Relaxed structures: Fd-3m Ge(110) on Pnma Sr3GeO(100)

3 cells of Ge(110) on 1 of Sr3GeO(100), with [1-1-2] along [001]; the film is strained by +2.9% and +2.7% in the plane and −1.4% along its normal. The learned potential PET-MAD placed the film on the substrate, for up to three pairs of terminations. DFT then relaxed up to 6 Å on each side of the interface, with the rest of the substrate held and the rest of the film rigid, and the same atoms of each slab alone.

The interface (Ge80H6O14Sr42), relaxed in r2SCAN+rVV10:
142
Lattice="7.1282 0 0 0 10.0686 0 0 0 60.48" pbc="T T F"
Sr 6.179 5.039 6.899
Sr 1.11 0.029 6.955
Sr 3.781 2.507 8.116
O 4.014 5.009 8.131
Sr 3.358 7.479 8.094
O 3.233 10.053 8.204
Ge 0.01 2.479 8.448
Ge 0.103 7.492 8.42
Sr 5.468 9.826 9.715
Sr 1.79 4.812 9.961
Sr 5.325 5.294 10.128
Sr 1.973 0.207 10.291
Ge 3.589 7.576 11.7
Sr 6.764 2.494 11.765
O 0.009 5.019 11.829
Sr 0.384 7.553 11.831
O 7.096 10.065 11.82
Ge 3.527 2.583 11.886
Sr 5.174 5.329 13.408
Sr 5.174 9.774 13.408
Sr 1.61 0.295 13.75
Sr 1.61 4.74 13.75
Ge 7.101 7.551 15.241
Sr 3.969 2.517 15.313
O 3.564 0 15.358
O 3.564 5.034 15.358
Sr 3.159 7.551 15.403
Ge 0.027 2.517 15.475
Sr 5.518 5.329 16.966
Sr 5.518 9.774 16.966
Sr 1.954 0.295 17.308
Sr 1.954 4.74 17.308
Ge 3.591 7.551 18.799
O 0 0 18.916
Sr 6.723 2.517 18.872
O 0 5.034 18.916
Ge 3.537 2.517 19.034
Sr 0.405 7.551 18.962
Sr 5.174 5.329 20.525
Sr 5.174 9.774 20.525
Sr 1.61 0.295 20.867
Sr 1.61 4.74 20.867
Sr 3.969 2.517 22.43
Ge 7.101 7.551 22.358
O 3.564 0 22.475
O 3.564 5.034 22.475
Sr 3.159 7.551 22.52
Ge 0.027 2.517 22.592
Sr 5.518 5.329 24.083
Sr 5.518 9.774 24.083
Sr 1.954 0.295 24.425
Sr 1.954 4.74 24.425
Ge 3.584 7.46 25.849
Sr 0.361 7.539 25.928
O 0.016 0.005 25.965
Sr 6.75 2.553 26
O 0.008 5.044 26.02
Ge 3.562 2.524 26.112
Sr 5.132 9.726 27.522
Sr 5.219 5.241 27.948
Sr 1.623 0.252 27.991
Sr 1.691 4.957 27.981
Ge 0.045 7.775 29.128
O 3.57 9.977 29.186
Sr 3.949 2.287 29.52
O 3.42 4.99 29.533
Ge 0.056 2.676 29.7
Sr 3.577 7.723 30.057
Ge 0.306 6.941 31.3
Sr 7.039 0.11 31.561
Sr 2.227 4.482 31.584
Ge 6.198 3.099 32.183
Ge 5.61 5.566 32.285
Ge 3.834 1.977 32.57
Ge 4.075 9.508 32.584
Ge 1.953 7.969 33.084
Ge 0.478 2.196 34.328
Ge 2.842 3.111 34.548
Ge 2.837 5.83 34.615
Ge 5.263 6.383 34.611
Ge 5.255 8.857 34.635
Ge 0.537 9.606 34.601
Ge 6.441 2.999 36.467
Ge 4.041 2.258 36.556
Ge 6.425 5.515 36.583
Ge 1.615 6.435 36.636
Ge 1.713 8.924 36.636
Ge 4.061 9.796 36.57
Ge 2.84 3.065 38.55
Ge 5.216 6.421 38.55
Ge 0.464 9.777 38.55
Ge 0.489 2.21 38.551
Ge 2.865 5.566 38.551
Ge 5.241 8.922 38.551
Ge 4.053 2.21 40.524
Ge 6.404 3.065 40.523
Ge 6.429 5.566 40.524
Ge 1.652 6.421 40.523
Ge 1.677 8.922 40.524
Ge 4.028 9.777 40.523
Ge 0.489 2.21 42.497
Ge 2.84 3.065 42.496
Ge 2.865 5.566 42.497
Ge 5.216 6.421 42.496
Ge 5.241 8.922 42.497
Ge 0.464 9.777 42.496
Ge 4.053 2.21 44.47
Ge 6.404 3.065 44.469
Ge 6.429 5.566 44.47
Ge 1.652 6.421 44.469
Ge 1.677 8.922 44.47
Ge 4.028 9.777 44.469
Ge 0.489 2.21 46.443
Ge 2.84 3.065 46.443
Ge 2.865 5.566 46.443
Ge 5.216 6.421 46.443
Ge 5.241 8.922 46.443
Ge 0.464 9.777 46.443
Ge 4.051 2.211 48.416
Ge 6.406 3.062 48.417
Ge 6.426 5.567 48.416
Ge 1.654 6.418 48.417
Ge 1.674 8.924 48.416
Ge 4.03 9.775 48.417
Ge 0.494 2.204 50.388
Ge 2.835 3.065 50.39
Ge 2.87 5.561 50.388
Ge 5.211 6.421 50.39
Ge 5.246 8.917 50.388
Ge 0.459 9.777 50.39
Ge 4.078 2.186 52.309
Ge 6.375 3.079 52.306
Ge 6.454 5.543 52.309
Ge 1.623 6.436 52.306
Ge 1.702 8.899 52.309
Ge 3.999 9.792 52.306
H 7.068 2.588 53.592
H 3.381 2.676 53.593
H 2.316 5.944 53.592
H 5.757 6.032 53.593
H 4.692 9.301 53.592
H 1.005 9.388 53.593

The strained slab of Fd-3m Ge(110) alone (Ge66H6), relaxed in r2SCAN+rVV10:
72
Lattice="7.1282 0 0 0 10.0686 0 0 0 34.56" pbc="T T F"
Ge 3.818 2.381 6.629
Ge 1.873 6.209 6.629
Ge 6.086 3.144 7.406
Ge 6.73 5.447 7.404
Ge 1.882 8.614 7.361
Ge 3.81 10.045 7.363
Ge 2.909 3.031 8.908
Ge 2.783 5.56 8.908
Ge 0.561 2.155 8.968
Ge 5.131 6.436 8.969
Ge 5.241 8.913 8.979
Ge 0.452 9.746 8.978
Ge 4.036 2.2 10.935
Ge 6.407 3.038 10.927
Ge 6.415 5.554 10.927
Ge 1.657 6.394 10.936
Ge 1.671 8.893 10.955
Ge 4.023 9.77 10.955
Ge 0.483 2.193 12.929
Ge 2.835 3.048 12.929
Ge 2.859 5.549 12.929
Ge 5.211 6.404 12.929
Ge 5.236 8.905 12.929
Ge 0.459 9.76 12.929
Ge 4.047 2.193 14.902
Ge 6.399 3.048 14.902
Ge 6.423 5.549 14.902
Ge 1.647 6.404 14.902
Ge 1.671 8.905 14.902
Ge 4.023 9.76 14.902
Ge 0.483 2.193 16.875
Ge 2.835 3.048 16.875
Ge 2.859 5.549 16.875
Ge 5.211 6.404 16.875
Ge 5.236 8.905 16.875
Ge 0.459 9.76 16.875
Ge 4.047 2.193 18.849
Ge 6.399 3.048 18.848
Ge 6.423 5.549 18.849
Ge 1.647 6.404 18.848
Ge 1.671 8.905 18.849
Ge 4.023 9.76 18.848
Ge 0.483 2.193 20.822
Ge 2.835 3.048 20.821
Ge 2.859 5.549 20.822
Ge 5.211 6.404 20.821
Ge 5.236 8.905 20.822
Ge 0.459 9.76 20.821
Ge 4.045 2.194 22.795
Ge 6.401 3.045 22.795
Ge 6.421 5.55 22.795
Ge 1.649 6.401 22.795
Ge 1.669 8.906 22.795
Ge 4.025 9.758 22.795
Ge 0.489 2.187 24.767
Ge 2.83 3.048 24.769
Ge 2.865 5.543 24.767
Ge 5.206 6.404 24.769
Ge 5.241 8.9 24.767
Ge 0.454 9.76 24.769
Ge 4.072 2.169 26.687
Ge 6.37 3.062 26.685
Ge 6.448 5.525 26.687
Ge 1.618 6.418 26.685
Ge 1.696 8.882 26.687
Ge 3.994 9.775 26.685
H 7.063 2.571 27.971
H 3.375 2.659 27.971
H 2.31 5.927 27.971
H 5.751 6.015 27.971
H 4.686 9.284 27.971
H 0.999 9.371 27.971

The interface (Ge80H6O14Sr42), relaxed in r2SCAN+rVV10:
142
Lattice="7.1282 0 0 0 10.0686 0 0 0 60.48" pbc="T T F"
Sr 1.279 0.061 7.019
Sr 1.278 4.978 7.017
Sr 3.939 2.519 8.094
O 3.374 0.057 8.315
O 3.373 4.974 8.311
Sr 3.493 7.553 8.347
Ge 0.22 7.553 8.437
Ge 0.11 2.516 8.544
Sr 5.58 5.208 9.768
Sr 5.577 9.895 9.769
Sr 2.047 0.258 10.381
Sr 2.046 4.777 10.379
Ge 3.642 7.553 11.731
Sr 0.336 7.552 11.842
O 7.118 0.014 11.869
Sr 6.74 2.518 11.86
O 7.119 5.019 11.868
Ge 3.582 2.519 12.043
Sr 5.174 5.329 13.465
Sr 5.174 9.774 13.465
Sr 1.61 0.295 13.807
Sr 1.61 4.74 13.807
Ge 7.101 7.551 15.298
O 3.564 0 15.415
Sr 3.969 2.517 15.37
O 3.564 5.034 15.415
Ge 0.027 2.517 15.532
Sr 3.159 7.551 15.46
Sr 5.518 5.329 17.023
Sr 5.518 9.774 17.023
Sr 1.954 0.295 17.365
Sr 1.954 4.74 17.365
Sr 6.723 2.517 18.928
Ge 3.591 7.551 18.856
O 0 0 18.973
O 0 5.034 18.973
Sr 0.405 7.551 19.018
Ge 3.537 2.517 19.091
Sr 5.174 5.329 20.582
Sr 5.174 9.774 20.582
Sr 1.61 0.295 20.924
Sr 1.61 4.74 20.924
Ge 7.101 7.551 22.415
O 3.564 0 22.532
Sr 3.969 2.517 22.487
O 3.564 5.034 22.532
Ge 0.027 2.517 22.649
Sr 3.159 7.551 22.577
Sr 5.518 5.329 24.14
Sr 5.518 9.774 24.14
Sr 1.954 0.295 24.482
Sr 1.954 4.74 24.482
Ge 3.577 7.565 25.853
Sr 0.412 7.589 25.975
Sr 6.792 2.47 26.115
O 0.007 5.07 26.082
O 0.013 10.034 26.086
Ge 3.581 2.522 26.163
Sr 5.092 5.432 27.618
Sr 5.072 9.754 27.705
Sr 1.511 4.914 28.064
Sr 1.55 0.011 28.295
O 3.503 5.093 29.223
Sr 3.61 2.745 29.496
O 3.547 9.808 29.494
Ge 7.037 7.556 29.598
Ge 6.908 2.284 29.709
Sr 3.203 7.28 30.152
Sr 4.917 0.218 31.31
Sr 6.816 4.936 31.454
Ge 0.593 1.299 32.005
Ge 0.381 8.566 32.038
Ge 2.631 4.597 32.417
Ge 2.845 2.137 32.463
Ge 5.188 7.651 32.595
Ge 4.573 5.54 33.527
Ge 6.317 1.812 34.254
Ge 1.48 7.852 34.282
Ge 3.828 8.714 34.441
Ge 3.877 1.155 34.457
Ge 1.451 5.354 34.469
Ge 6.343 4.27 34.585
Ge 0.295 8.673 36.333
Ge 0.297 1.087 36.354
Ge 2.647 1.957 36.413
Ge 2.629 4.458 36.416
Ge 4.965 5.353 36.394
Ge 5.049 7.866 36.397
Ge 3.851 1.112 38.367
Ge 6.203 1.967 38.367
Ge 6.227 4.468 38.367
Ge 1.451 5.323 38.367
Ge 1.475 7.825 38.367
Ge 3.827 8.68 38.367
Ge 0.287 1.112 40.34
Ge 2.639 1.967 40.34
Ge 2.663 4.468 40.34
Ge 5.015 5.323 40.34
Ge 5.039 7.825 40.34
Ge 0.263 8.68 40.34
Ge 3.851 1.112 42.314
Ge 6.203 1.967 42.313
Ge 6.227 4.468 42.314
Ge 1.451 5.323 42.313
Ge 1.475 7.825 42.314
Ge 3.827 8.68 42.313
Ge 0.287 1.112 44.287
Ge 2.639 1.967 44.286
Ge 2.663 4.468 44.287
Ge 5.015 5.323 44.286
Ge 5.039 7.825 44.287
Ge 0.263 8.68 44.286
Ge 3.851 1.112 46.26
Ge 6.203 1.967 46.259
Ge 6.227 4.468 46.26
Ge 1.451 5.323 46.259
Ge 1.475 7.825 46.26
Ge 3.827 8.68 46.259
Ge 0.285 1.114 48.233
Ge 2.641 1.965 48.233
Ge 2.661 4.47 48.233
Ge 5.017 5.321 48.233
Ge 5.037 7.826 48.233
Ge 0.265 8.677 48.233
Ge 3.857 1.107 50.205
Ge 6.198 1.968 50.207
Ge 6.233 4.463 50.205
Ge 1.446 5.324 50.207
Ge 1.481 7.819 50.205
Ge 3.822 8.68 50.207
Ge 0.312 1.089 52.125
Ge 2.609 1.982 52.123
Ge 2.688 4.445 52.125
Ge 4.986 5.338 52.123
Ge 5.064 7.801 52.125
Ge 0.233 8.694 52.123
H 3.302 1.491 53.409
H 6.743 1.578 53.41
H 5.678 4.847 53.409
H 1.991 4.935 53.41
H 0.926 8.203 53.409
H 4.367 8.291 53.41
